Relaxed structures: Pm-3m TbMg(110) on Cmcm TiSi2(021)

4 cells of TbMg(110) on 3 of TiSi2(021), with [1-1-2] along [31-2]; the film is strained by +0.7% and −1.4% in the plane and −0.1% along its normal. The learned potential PET-MAD placed the film on the substrate, for up to three pairs of terminations. DFT then relaxed up to 6 Å on each side of the interface, with the rest of the substrate held and the rest of the film rigid, and the same atoms of each slab alone.

The interface (20 Mg, 48 Si, 20 Tb and 24 Ti atoms), relaxed in r2SCAN+rVV10:
112
Lattice="5.2836 7.6333 0 -5.2836 7.6333 0 0 0 38.4" pbc="T T F"
Si -0.002 2.652 7.039
Si -1.763 10.286 7.039
Si 1.759 10.286 7.039
Si -3.523 6.154 7.397
Si 0 6.154 7.397
Si 3.522 6.154 7.397
Ti -3.524 8.674 8.091
Ti -0.001 8.674 8.091
Ti 3.521 8.674 8.091
Ti -1.762 4.281 8.315
Ti 1.76 4.281 8.315
Ti -0.001 11.914 8.315
Si -1.76 6.868 8.916
Si 1.762 6.868 8.916
Si 0.001 14.501 8.916
Si -0.001 2.443 9.346
Si -1.762 10.077 9.346
Si 1.76 10.077 9.346
Si -0.002 4.677 10.142
Si -1.763 12.31 10.142
Si 1.759 12.31 10.142
Si -3.52 7.742 10.544
Si 0.002 7.742 10.544
Si 3.524 7.742 10.544
Ti -1.762 2.666 11.214
Ti 1.76 2.666 11.214
Ti -0.001 10.3 11.214
Ti -1.762 5.973 11.48
Ti 1.761 5.973 11.48
Ti 0 13.607 11.48
Si 0 0.902 12.1
Si -1.761 8.536 12.1
Si 1.761 8.536 12.1
Si 0 4.025 12.466
Si -1.761 11.659 12.466
Si 1.761 11.659 12.466
Si -3.522 6.251 13.306
Si 0 6.251 13.306
Si 3.522 6.251 13.306
Si -3.52 9.381 13.691
Si 0 9.374 13.71
Si 3.52 9.381 13.691
Ti -1.758 4.335 14.313
Ti 1.758 4.335 14.313
Ti 0 11.951 14.318
Ti -1.741 7.595 14.62
Ti 1.741 7.595 14.62
Ti 0 15.248 14.588
Si 0 2.604 15.209
Si -1.783 10.176 15.268
Si 1.783 10.176 15.268
Si -3.472 5.636 15.614
Si 3.472 5.636 15.614
Si 0 5.653 15.698
Si -3.515 7.833 16.443
Si 3.516 7.833 16.444
Si 0 7.838 16.566
Si 0 10.963 16.841
Si -1.767 3.451 16.956
Si 1.768 3.451 16.955
Ti 0 13.576 17.286
Ti 0 1.649 17.48
Ti -1.812 6.004 17.605
Ti 1.812 6.004 17.605
Ti -1.825 9.221 17.71
Ti 1.826 9.221 17.71
Si -1.602 11.801 18.415
Si 1.603 11.801 18.415
Si 0.001 4.019 18.6
Si -3.856 7.559 18.737
Si 3.858 7.559 18.738
Si 0.001 7.637 18.939
Tb 0.001 10.017 20.46
Tb 0.002 1.742 20.643
Tb 0.002 13.41 20.561
Mg -2.482 3.799 20.714
Mg 2.484 3.8 20.715
Mg -2.298 7.781 20.75
Mg 2.301 7.781 20.751
Tb 0.001 5.648 20.906
Mg 0.003 7.782 23.283
Mg 0.003 0.033 23.426
Mg 0.003 3.78 23.396
Tb -2.647 5.761 23.412
Tb 2.652 5.762 23.412
Tb -2.641 9.617 23.423
Tb 2.646 9.617 23.424
Mg 0.003 11.504 23.353
Tb 0.003 1.956 26.024
Mg -2.639 3.865 26.024
Mg 2.644 3.865 26.024
Tb 0.003 5.773 26.024
Mg -2.639 7.681 26.024
Mg 2.644 7.681 26.024
Tb 0.003 9.59 26.024
Tb 0.003 13.406 26.024
Mg 0.007 0.048 28.657
Mg 0.007 3.865 28.657
Tb -2.638 5.773 28.733
Tb 2.646 5.773 28.733
Mg 0.007 7.681 28.657
Tb -2.638 9.59 28.733
Tb 2.646 9.589 28.733
Mg 0.007 11.498 28.657
Tb 0.002 1.958 31.259
Tb 0.002 5.774 31.259
Tb 0.002 9.591 31.259
Tb 0.002 13.408 31.259
Mg -2.64 3.866 31.391
Mg 2.643 3.866 31.391
Mg -2.64 7.683 31.391
Mg 2.643 7.683 31.391

The strained slab of Pm-3m TbMg(110) alone (20 Mg and 20 Tb atoms), relaxed in r2SCAN+rVV10:
40
Lattice="5.2836 7.6333 0 -5.2836 7.6333 0 0 0 24" pbc="T T F"
Mg -2.639 3.85 6.692
Mg 2.643 3.848 6.691
Mg -2.641 7.673 6.696
Mg 2.644 7.669 6.678
Tb 0 1.939 6.859
Tb 0 5.763 6.852
Tb 0.004 9.575 6.862
Tb 0.004 13.394 6.855
Tb -2.637 5.758 9.324
Tb 2.646 5.765 9.315
Tb -2.635 9.58 9.328
Tb 2.644 9.571 9.323
Mg 0.008 0.035 9.412
Mg 0.004 3.851 9.409
Mg 0 7.666 9.412
Mg 0.005 11.486 9.412
Tb 0.002 1.943 12.029
Mg -2.639 3.851 12.029
Mg 2.644 3.851 12.029
Tb 0.002 5.759 12.029
Mg -2.639 7.668 12.029
Mg 2.644 7.668 12.029
Tb 0.002 9.576 12.029
Tb 0.002 13.393 12.029
Mg 0.007 0.034 14.663
Mg 0.007 3.851 14.663
Tb -2.638 5.759 14.739
Tb 2.645 5.759 14.739
Mg 0.007 7.668 14.663
Tb -2.638 9.576 14.739
Tb 2.645 9.576 14.739
Mg 0.007 11.484 14.663
Tb 0.002 1.944 17.265
Tb 0.002 5.761 17.265
Tb 0.002 9.578 17.265
Tb 0.002 13.394 17.265
Mg -2.641 3.853 17.397
Mg 2.643 3.853 17.397
Mg -2.641 7.669 17.397
Mg 2.643 7.669 17.397
